Relaxed structures from a DFT study of Cl substituting for Si at the (114)[1-10] symmetric tilt grain boundary in C11b WSi2

They can include metastable forms and reference structures, such as a clean host or a free molecule. Learned potentials proposed many of the starting structures, and made any amorphous part.

A slab (ClSi95W48), relaxed in r2SCAN with the first 24 atoms held:
144
Lattice="6.8128 -5.9878 0 6.8128 5.9878 0 0 0 37.21" pbc="T T F"
Si 1.984 0.124 16.901
Si 6.526 0.124 16.901
Si 11.068 0.124 16.901
Si 6.538 -2.527 17.208
Si 4.267 3.461 17.208
Si 8.809 3.461 17.208
W 6.48 -5.102 17.763
W 4.209 0.886 17.763
W 8.751 0.886 17.763
Si 4.564 -1.54 18.155
Si 9.106 -1.54 18.155
Si 6.835 4.448 18.155
Si 7.688 -3.392 19.041
Si 5.416 2.596 19.041
Si 9.958 2.596 19.041
W 2.389 -0.975 19.374
W 6.931 -0.975 19.374
W 11.473 -0.975 19.374
Si 2.749 1.519 19.88
Si 7.291 1.519 19.88
Si 11.833 1.519 19.88
Si 4.812 -1.76 20.519
Si 9.355 -1.76 20.519
Si 7.083 4.228 20.519
Cl 12.047 1.133 5.364
Si 8.748 0.43 6.525
Si 4.315 0.509 6.482
W 11.045 0.845 7.445
W 6.534 0.76 7.54
W 2.099 0.802 7.588
Si 11.142 -1.624 7.914
Si 8.673 4.334 7.903
Si 6.511 -1.762 7.952
Si 6.585 -4.175 8.207
Si 8.828 1.933 8.305
Si 4.265 2.003 8.262
W 4.252 -0.757 8.899
W 8.809 -0.766 8.918
W 6.532 5.241 8.96
Si 4.309 -3.313 9.259
Si 8.793 -3.309 9.302
Si 6.535 2.679 9.29
Si 2.004 0.066 9.92
Si 6.537 0.051 9.903
Si 11.074 0.092 9.878
W 6.535 -2.481 10.418
W 4.268 3.505 10.408
W 8.823 3.495 10.393
Si 6.533 -5.027 10.828
Si 4.278 0.946 10.84
Si 8.813 0.944 10.836
Si 4.266 -1.644 11.345
Si 6.543 4.357 11.342
Si 8.814 -1.64 11.351
W 8.815 -4.194 11.869
W 6.542 1.798 11.863
W 11.079 1.797 11.87
Si 1.998 -0.773 12.363
Si 6.54 -0.775 12.363
Si 11.084 -0.764 12.354
Si 6.541 -3.351 12.848
Si 4.273 2.643 12.843
Si 8.811 2.64 12.843
W 4.27 0.08 13.33
W 8.807 0.08 13.334
W 13.357 0.077 13.337
Si 4.268 -2.496 13.857
Si 8.811 -2.494 13.858
Si 6.539 3.493 13.857
Si 2.001 0.922 14.332
Si 6.542 0.924 14.328
Si 11.084 0.924 14.328
W 1.998 -1.629 14.839
W 6.539 -1.629 14.842
W 11.081 -1.628 14.839
Si 6.548 -4.225 15.323
Si 4.279 1.764 15.322
Si 8.819 1.764 15.322
Si 4.258 -0.766 15.773
Si 8.8 -0.765 15.773
Si 6.528 5.221 15.774
W 4.295 -3.345 16.299
W 8.838 -3.345 16.299
W 6.566 2.643 16.299
W 7.21 -5.22 20.923
W 4.939 0.768 20.923
W 9.482 0.768 20.923
Si 7.104 -2.66 21.407
Si 4.833 3.327 21.408
Si 9.375 3.327 21.407
Si 2.624 -0.077 21.88
Si 7.166 -0.078 21.88
Si 11.708 -0.077 21.88
W 4.871 -3.505 22.367
W 9.413 -3.505 22.367
W 7.142 2.483 22.367
Si 4.888 -0.915 22.922
Si 9.43 -0.915 22.922
Si 7.159 5.073 22.922
Si 7.147 -4.355 23.365
Si 4.876 1.633 23.365
Si 9.418 1.633 23.365
W 2.619 -1.788 23.859
W 7.161 -1.788 23.859
W 4.89 4.2 23.859
Si 2.611 0.771 24.374
Si 7.153 0.771 24.374
Si 11.695 0.771 24.374
Si 4.886 -2.641 24.848
Si 9.428 -2.641 24.848
Si 7.157 3.347 24.848
W 0.343 -0.067 25.353
W 4.885 -0.067 25.353
W 9.427 -0.067 25.353
Si 7.157 -3.502 25.863
Si 4.886 2.486 25.863
Si 9.428 2.486 25.863
Si 2.614 -0.918 26.382
Si 7.156 -0.918 26.382
Si 11.698 -0.918 26.382
W 2.616 1.642 26.795
W 7.158 1.642 26.795
W 11.7 1.642 26.795
Si 4.886 -1.793 27.327
Si 9.428 -1.793 27.327
Si 7.157 4.194 27.327
Si 7.157 -5.173 27.925
Si 4.886 0.815 27.925
Si 9.428 0.815 27.925
W 7.157 -2.631 28.288
W 4.886 3.357 28.288
W 9.428 3.357 28.288
Si 2.616 0.111 28.947
Si 7.158 0.11 28.946
Si 11.7 0.111 28.946
Si 4.885 -3.529 29.288
Si 9.427 -3.529 29.288
Si 7.156 2.459 29.288
W 4.89 -1.058 29.691
W 9.432 -1.058 29.691
W 7.161 4.93 29.691
Si 2.619 -1.387 30.715
Si 7.161 -1.387 30.715
Si 11.703 -1.387 30.715

A slab (ClSi95W48), relaxed in r2SCAN with the first 24 atoms held:
144
Lattice="6.8128 -5.9878 0 6.8128 5.9878 0 0 0 37.21" pbc="T T F"
Si 1.984 0.124 16.901
Si 6.526 0.124 16.901
Si 11.068 0.124 16.901
Si 6.538 -2.527 17.208
Si 4.267 3.461 17.208
Si 8.809 3.461 17.208
W 6.48 -5.102 17.763
W 4.209 0.886 17.763
W 8.751 0.886 17.763
Si 4.564 -1.54 18.155
Si 9.106 -1.54 18.155
Si 6.835 4.448 18.155
Si 7.688 -3.392 19.041
Si 5.416 2.596 19.041
Si 9.958 2.596 19.041
W 2.389 -0.975 19.374
W 6.931 -0.975 19.374
W 11.473 -0.975 19.374
Si 2.749 1.519 19.88
Si 7.291 1.519 19.88
Si 11.833 1.519 19.88
Si 4.812 -1.76 20.519
Si 9.355 -1.76 20.519
Si 7.083 4.228 20.519
Si 4.176 0.851 6.371
Si 6.495 -5.39 6.511
Si 8.738 0.367 6.547
Cl 5.533 -1.472 6.813
W 1.944 0.836 7.519
W 6.497 0.781 7.536
W 11.02 0.766 7.521
Si 11.239 -1.689 7.946
Si 2.019 -1.621 7.905
Si 8.783 2.042 8.169
Si 4.236 1.913 8.402
Si 6.506 -4.152 8.466
W 4.281 -0.751 8.895
W 8.879 -0.735 8.925
W 6.562 5.241 8.954
Si 4.274 -3.305 9.303
Si 8.749 -3.26 9.272
Si 6.549 2.654 9.297
Si 6.593 -0.004 9.844
Si 2.029 0.084 9.895
Si 11.077 0.066 9.904
W 6.531 -2.516 10.448
W 4.279 3.502 10.416
W 8.808 3.514 10.395
Si 4.284 0.934 10.846
Si 8.814 0.947 10.821
Si 6.544 -5.064 10.875
Si 4.274 -1.626 11.335
Si 8.804 -1.636 11.347
Si 6.545 4.343 11.361
W 8.824 -4.19 11.868
W 6.542 1.786 11.853
W 11.076 1.8 11.86
Si 6.541 -0.767 12.349
Si 2.001 -0.769 12.359
Si 11.082 -0.767 12.366
Si 6.543 -3.341 12.837
Si 8.813 2.641 12.836
Si 4.27 2.638 12.851
W 4.269 0.079 13.336
W 8.815 0.081 13.336
W 13.354 0.079 13.344
Si 4.269 -2.494 13.854
Si 8.81 -2.494 13.855
Si 6.542 3.488 13.856
Si 2.001 0.926 14.33
Si 6.544 0.921 14.326
Si 11.084 0.925 14.331
W 1.997 -1.628 14.838
W 6.54 -1.63 14.84
W 11.084 -1.63 14.842
Si 6.548 -4.223 15.322
Si 4.279 1.762 15.323
Si 8.819 1.764 15.319
Si 4.258 -0.767 15.772
Si 8.799 -0.766 15.772
Si 6.529 5.221 15.776
W 4.295 -3.344 16.299
W 8.837 -3.344 16.301
W 6.566 2.642 16.299
W 7.21 -5.22 20.923
W 4.939 0.768 20.923
W 9.481 0.768 20.923
Si 7.104 -2.66 21.408
Si 4.833 3.327 21.408
Si 9.375 3.327 21.407
Si 2.624 -0.077 21.88
Si 7.166 -0.078 21.88
Si 11.707 -0.077 21.88
W 4.871 -3.505 22.367
W 9.413 -3.505 22.367
W 7.142 2.483 22.367
Si 4.888 -0.915 22.922
Si 9.43 -0.915 22.922
Si 7.159 5.073 22.922
Si 7.147 -4.355 23.365
Si 4.876 1.633 23.365
Si 9.418 1.633 23.365
W 2.619 -1.788 23.859
W 7.161 -1.788 23.859
W 4.89 4.2 23.859
Si 2.611 0.771 24.374
Si 7.153 0.771 24.374
Si 11.695 0.771 24.374
Si 4.886 -2.641 24.849
Si 9.428 -2.641 24.849
Si 7.157 3.347 24.849
W 0.343 -0.067 25.353
W 4.885 -0.067 25.353
W 9.427 -0.067 25.353
Si 7.157 -3.502 25.863
Si 4.886 2.486 25.863
Si 9.428 2.486 25.863
Si 2.614 -0.918 26.383
Si 7.156 -0.918 26.383
Si 11.698 -0.918 26.383
W 2.616 1.642 26.795
W 7.158 1.642 26.795
W 11.7 1.642 26.795
Si 4.887 -1.793 27.328
Si 9.429 -1.793 27.328
Si 7.157 4.195 27.328
Si 7.156 -5.173 27.926
Si 4.885 0.815 27.926
Si 9.427 0.815 27.926
W 7.157 -2.631 28.288
W 4.886 3.357 28.288
W 9.428 3.357 28.288
Si 2.615 0.111 28.947
Si 7.157 0.111 28.947
Si 11.699 0.111 28.947
Si 4.887 -3.529 29.288
Si 9.429 -3.529 29.289
Si 7.158 2.459 29.288
W 4.888 -1.058 29.691
W 9.43 -1.058 29.691
W 7.159 4.93 29.691
Si 2.618 -1.387 30.716
Si 7.16 -1.387 30.716
Si 11.701 -1.387 30.716

A slab (ClSi95W48), relaxed in r2SCAN with the first 24 atoms held:
144
Lattice="6.8128 -5.9878 0 6.8128 5.9878 0 0 0 37.21" pbc="T T F"
Si 1.984 0.124 16.901
Si 6.526 0.124 16.901
Si 11.068 0.124 16.901
Si 6.538 -2.527 17.208
Si 4.267 3.461 17.208
Si 8.809 3.461 17.208
W 6.48 -5.102 17.763
W 4.209 0.886 17.763
W 8.751 0.886 17.763
Si 4.564 -1.54 18.155
Si 9.106 -1.54 18.155
Si 6.835 4.448 18.155
Si 7.688 -3.392 19.041
Si 5.416 2.596 19.041
Si 9.958 2.596 19.041
W 2.389 -0.975 19.374
W 6.931 -0.975 19.374
W 11.473 -0.975 19.374
Si 2.749 1.519 19.88
Si 7.291 1.519 19.88
Si 11.833 1.519 19.88
Si 4.812 -1.76 20.519
Si 9.355 -1.76 20.519
Si 7.083 4.228 20.519
Si 6.544 -5.369 6.495
Si 4.305 0.335 6.556
Si 8.781 0.335 6.557
W 2.001 0.799 7.517
W 11.087 0.799 7.517
W 6.543 0.779 7.573
Si 1.94 -1.663 7.928
Si 11.146 -1.661 7.929
Si 4.244 2.008 8.189
Si 8.841 2.006 8.192
Si 6.544 -4.153 8.464
W 4.255 -0.738 8.921
W 8.831 -0.739 8.923
W 6.544 5.248 8.94
Si 4.301 -3.271 9.265
Si 8.785 -3.273 9.267
Si 6.542 2.652 9.294
Si 6.543 -0.019 9.855
Si 2.025 0.079 9.897
Si 11.061 0.079 9.897
W 6.542 -2.519 10.445
W 4.281 3.513 10.405
W 8.803 3.513 10.405
Si 4.275 0.952 10.824
Si 8.81 0.952 10.824
Si 6.542 -5.064 10.874
Si 4.281 -1.635 11.347
Si 8.803 -1.636 11.347
Si 6.542 4.344 11.358
W 8.821 -4.189 11.864
W 6.543 1.788 11.853
W 11.077 1.799 11.864
Si 2.001 -0.77 12.36
Si 6.542 -0.765 12.352
Si 11.082 -0.77 12.361
Si 6.542 -3.342 12.836
Si 4.268 2.64 12.842
Si 8.817 2.64 12.843
W 4.269 0.08 13.336
W 8.814 0.08 13.336
W 13.354 0.08 13.342
Si 4.27 -2.494 13.855
Si 8.811 -2.494 13.855
Si 6.541 3.488 13.855
Si 2.002 0.926 14.329
Si 6.543 0.92 14.327
Si 11.084 0.926 14.329
W 1.997 -1.628 14.84
W 6.54 -1.63 14.841
W 11.084 -1.629 14.84
Si 6.549 -4.223 15.323
Si 4.279 1.763 15.321
Si 8.819 1.763 15.321
Si 4.259 -0.766 15.772
Si 8.8 -0.766 15.772
Si 6.529 5.22 15.775
W 4.295 -3.344 16.3
W 8.837 -3.344 16.3
W 6.567 2.642 16.298
W 7.211 -5.22 20.922
W 4.94 0.768 20.924
W 9.481 0.768 20.922
Si 7.105 -2.661 21.408
Si 4.834 3.328 21.409
Si 9.376 3.327 21.408
Si 2.625 -0.078 21.88
Si 7.166 -0.078 21.88
Si 11.708 -0.078 21.882
W 4.872 -3.505 22.367
W 9.414 -3.506 22.367
W 7.142 2.482 22.367
Si 4.889 -0.917 22.922
Si 9.43 -0.916 22.922
Si 7.161 5.072 22.922
Si 7.147 -4.357 23.364
Si 4.877 1.634 23.366
Si 9.421 1.631 23.364
W 2.622 -1.788 23.858
W 7.161 -1.788 23.858
W 4.891 4.201 23.859
Si 2.613 0.77 24.374
Si 7.155 0.77 24.373
Si 11.697 0.772 24.38
Si 9.429 -2.642 24.848
Si 7.16 3.347 24.848
Si 4.888 -2.637 24.856
W 0.346 -0.07 25.351
W 4.887 -0.066 25.36
W 9.428 -0.07 25.351
Si 7.154 -3.502 25.86
Si 4.888 2.49 25.866
Si 9.435 2.486 25.86
Si 2.614 -0.914 26.385
Si 7.16 -0.914 26.384
Si 11.7 -0.915 26.391
W 2.616 1.642 26.791
W 7.162 1.643 26.79
W 11.702 1.638 26.796
Si 4.889 -1.782 27.346
Si 9.434 -1.805 27.322
Si 7.156 4.183 27.323
Si 7.147 -5.177 27.925
Si 4.889 0.81 27.909
Si 9.442 0.81 27.924
W 7.139 -2.63 28.277
W 4.887 3.355 28.299
W 9.451 3.357 28.277
Si 2.588 0.078 28.934
Si 7.191 0.077 28.933
Si 11.702 0.166 29.009
Si 9.352 -3.552 29.29
Si 4.891 -3.509 29.313
Si 7.232 2.437 29.289
W 9.46 -1.078 29.681
W 7.136 4.91 29.682
W 4.891 -0.996 29.765
Si 2.577 -1.473 30.68
Si 7.206 -1.475 30.68
Si 11.704 -1.417 30.715
Cl 4.889 0.815 31.426
